Relaxed structures: Fm-3m Rb2Se(110) on F-43m AlAs(110)

1 cell of Rb2Se(110) on 2 of AlAs(110), with [1-10] along [001]; the film is strained by +0.3% and +0.3% in the plane and −0.2% along its normal. The learned potential PET-MAD placed the film on the substrate, for up to three pairs of terminations. DFT then relaxed up to 6 Å on each side of the interface, with the rest of the substrate held and the rest of the film rigid, and the same atoms of each slab alone.

The strained slab of Fm-3m Rb2Se(110) alone (14 Rb and 7 Se atoms), relaxed in r2SCAN+rVV10:
21
Lattice="0 5.6672 0 -8.0146 0 0 0 0 30.24" pbc="T T F"
Rb -5.91 3.155 6.635
Rb -1.663 3.159 6.624
Se -7.794 0.325 6.843
Se -3.782 3.153 9.375
Rb -5.757 0.319 9.528
Rb -1.801 0.317 9.534
Se -7.783 0.314 12.299
Rb -5.78 3.148 12.299
Rb -1.772 3.148 12.299
Rb -5.78 0.314 15.119
Rb -1.772 0.314 15.119
Se -3.776 3.148 15.119
Se -7.783 0.314 17.938
Rb -5.78 3.148 17.938
Rb -1.772 3.148 17.938
Rb -5.758 0.319 20.71
Rb -1.801 0.317 20.703
Se -3.783 3.152 20.865
Se -7.795 0.324 23.396
Rb -5.912 3.154 23.602
Rb -1.665 3.159 23.616
